Relaxed surfaces of RhTi4Se8 (P-3m1)

Miller indices refer to the conventional cell with roughly a = 7.1 Å, c = 5.9 Å. A slab's termination, or an adsorbate's site, needn't be the most stable one. Unless it was free, the lattice is the bulk crystal's, which may come from another functional.

A (0001) slab (4 Rh, 32 Se and 16 Ti atoms), relaxed in r2SCAN:
52
Lattice="7.1494 0 0 0 12.3831 0 0 0 26.7727" pbc="T T F"
Rh 0 0.039 7.998
Se 0 2.319 8.742
Se 1.924 11.209 8.749
Se 5.226 11.209 8.749
Se 1.794 5.228 8.869
Se 5.355 5.228 8.869
Se 3.575 8.201 8.857
Se 0 8.256 8.933
Se 3.575 2.07 8.994
Ti 0 12.374 10.32
Ti 1.735 3.192 10.36
Ti 5.414 3.192 10.36
Ti 0 6.201 10.407
Ti 3.575 6.194 10.405
Ti 1.841 9.259 10.388
Ti 5.308 9.259 10.388
Ti 3.575 12.272 10.356
Se 1.776 1.027 11.834
Se 5.373 1.027 11.834
Se 0 4.136 11.929
Se 3.575 4.127 11.93
Se 0 10.325 11.864
Se 3.575 10.314 11.917
Se 1.775 7.236 11.957
Se 5.374 7.236 11.957
Rh 0 0.011 13.388
Rh 3.575 6.18 13.385
Se 0 2.065 14.843
Se 3.575 2.056 14.844
Se 1.799 11.339 14.816
Se 5.35 11.339 14.816
Se 1.799 5.165 14.939
Se 5.351 5.165 14.939
Se 3.575 8.249 14.908
Se 0 8.261 14.856
Ti 1.84 3 16.413
Ti 5.31 3 16.413
Ti 0 6.303 16.417
Ti 1.734 9.316 16.385
Ti 5.416 9.316 16.385
Ti 0 12.38 16.367
Ti 3.575 12.374 16.365
Ti 3.575 6.201 16.453
Se 0 4.122 17.778
Se 3.575 10.319 17.84
Se 1.78 0.963 17.904
Se 5.369 0.963 17.904
Se 0 10.373 17.916
Se 3.575 3.872 18.03
Se 1.651 7.365 18.024
Se 5.498 7.365 18.024
Rh 3.575 6.152 18.775

A (0001) slab with H added as an adsorbate (1 H, 4 Rh, 32 Se and 16 Ti atoms), relaxed in r2SCAN with the first 35 atoms held:
53
Lattice="7.1494 0 0 0 12.3831 0 0 0 26.7727" pbc="T T F"
Rh 0 0.039 6.748
Se 0 2.319 7.492
Se 1.924 11.209 7.499
Se 5.226 11.209 7.499
Se 1.794 5.228 7.619
Se 5.355 5.228 7.619
Se 3.575 8.201 7.607
Se 3.575 2.07 7.744
Se 0 8.256 7.683
Ti 1.735 3.192 9.11
Ti 5.414 3.192 9.11
Ti 1.841 9.259 9.138
Ti 5.308 9.259 9.138
Ti 3.575 12.272 9.106
Ti 0 12.374 9.07
Ti 0 6.201 9.157
Ti 3.575 6.194 9.155
Se 1.776 1.027 10.584
Se 5.373 1.027 10.584
Se 0 10.325 10.614
Se 0 4.136 10.679
Se 3.575 4.127 10.68
Se 1.775 7.236 10.707
Se 5.374 7.236 10.707
Se 3.575 10.314 10.667
Rh 0 0.011 12.138
Rh 3.575 6.18 12.135
Se 0 2.065 13.593
Se 3.575 2.056 13.594
Se 0 8.261 13.606
Se 1.799 11.339 13.566
Se 5.35 11.339 13.566
Se 1.799 5.165 13.689
Se 5.351 5.165 13.689
Se 3.575 8.249 13.658
Ti 3.585 0.015 15.116
Ti 5.381 3.028 15.143
Ti 1.734 9.325 15.118
Ti 5.4 9.329 15.13
Ti 0.004 12.382 15.126
Ti 1.856 3.008 15.156
Ti 3.566 6.19 15.249
Ti 0.005 6.285 15.153
Se 0.024 4.13 16.567
Se 3.573 10.328 16.586
Se 1.786 0.974 16.655
Se 5.377 0.987 16.653
Se 3.601 3.913 16.749
Se 5.4 7.296 16.743
Se 7.14 10.361 16.662
Se 1.644 7.36 16.75
Rh 3.411 6.089 17.736
H 2.203 5.379 18.418

A (0001) slab (4 Rh, 32 Se and 16 Ti atoms), relaxed in HSE06+D4 with the first 35 atoms held:
52
Lattice="7.1494 0 0 0 12.3831 0 0 0 26.7727" pbc="T T F"
Rh 0 0.039 6.748
Se 0 2.319 7.492
Se 1.924 11.209 7.499
Se 5.226 11.209 7.499
Se 1.794 5.228 7.619
Se 5.355 5.228 7.619
Se 3.575 8.201 7.607
Se 3.575 2.07 7.744
Se 0 8.256 7.683
Ti 1.735 3.192 9.11
Ti 5.414 3.192 9.11
Ti 1.841 9.259 9.138
Ti 5.308 9.259 9.138
Ti 3.575 12.272 9.106
Ti 0 12.374 9.07
Ti 0 6.201 9.157
Ti 3.575 6.194 9.155
Se 1.776 1.027 10.584
Se 5.373 1.027 10.584
Se 0 10.325 10.614
Se 0 4.136 10.679
Se 3.575 4.127 10.68
Se 1.775 7.236 10.707
Se 5.374 7.236 10.707
Se 3.575 10.314 10.667
Rh 0 0.011 12.138
Rh 3.575 6.18 12.135
Se 0 2.065 13.593
Se 3.575 2.056 13.594
Se 0 8.261 13.606
Se 1.799 11.339 13.566
Se 5.35 11.339 13.566
Se 1.799 5.165 13.689
Se 5.351 5.165 13.689
Se 3.575 8.249 13.658
Ti 0 0.003 15.096
Ti 1.874 2.985 15.141
Ti 5.276 2.985 15.141
Ti 1.744 9.318 15.108
Ti 5.406 9.318 15.108
Ti 3.575 12.326 15.08
Ti 3.575 6.207 15.197
Ti 0 6.344 15.153
Se 0 4.132 16.431
Se 1.777 0.949 16.608
Se 5.372 0.949 16.608
Se 3.575 10.32 16.584
Se 0 10.373 16.612
Se 3.575 3.84 16.739
Se 1.664 7.384 16.716
Se 5.485 7.384 16.716
Rh 3.575 6.132 17.462

A (0001) slab with H added as an adsorbate (1 H, 4 Rh, 32 Se and 16 Ti atoms), relaxed in HSE06+D4 with the first 35 atoms held:
53
Lattice="7.1494 0 0 0 12.3831 0 0 0 26.7727" pbc="T T F"
Rh 0 0.039 6.748
Se 0 2.319 7.492
Se 1.924 11.209 7.499
Se 5.226 11.209 7.499
Se 1.794 5.228 7.619
Se 5.355 5.228 7.619
Se 3.575 8.201 7.607
Se 3.575 2.07 7.744
Se 0 8.256 7.683
Ti 1.735 3.192 9.11
Ti 5.414 3.192 9.11
Ti 1.841 9.259 9.138
Ti 5.308 9.259 9.138
Ti 3.575 12.272 9.106
Ti 0 12.374 9.07
Ti 0 6.201 9.157
Ti 3.575 6.194 9.155
Se 1.776 1.027 10.584
Se 5.373 1.027 10.584
Se 0 10.325 10.614
Se 0 4.136 10.679
Se 3.575 4.127 10.68
Se 1.775 7.236 10.707
Se 5.374 7.236 10.707
Se 3.575 10.314 10.667
Rh 0 0.011 12.138
Rh 3.575 6.18 12.135
Se 0 2.065 13.593
Se 3.575 2.056 13.594
Se 0 8.261 13.606
Se 1.799 11.339 13.566
Se 5.35 11.339 13.566
Se 1.799 5.165 13.689
Se 5.351 5.165 13.689
Se 3.575 8.249 13.658
Ti 0.006 0.002 15.101
Ti 1.893 2.966 15.129
Ti 5.383 3.026 15.126
Ti 7.136 6.343 15.129
Ti 1.724 9.337 15.092
Ti 5.384 9.363 15.101
Ti 3.612 12.354 15.077
Ti 3.551 6.186 15.229
Se 0.029 4.146 16.484
Se 1.788 0.956 16.612
Se 5.379 0.975 16.609
Se 3.56 10.308 16.572
Se 7.139 10.371 16.616
Se 3.607 3.884 16.697
Se 5.39 7.311 16.688
Se 1.631 7.376 16.696
Rh 3.395 6.078 17.644
H 2.154 5.35 18.22
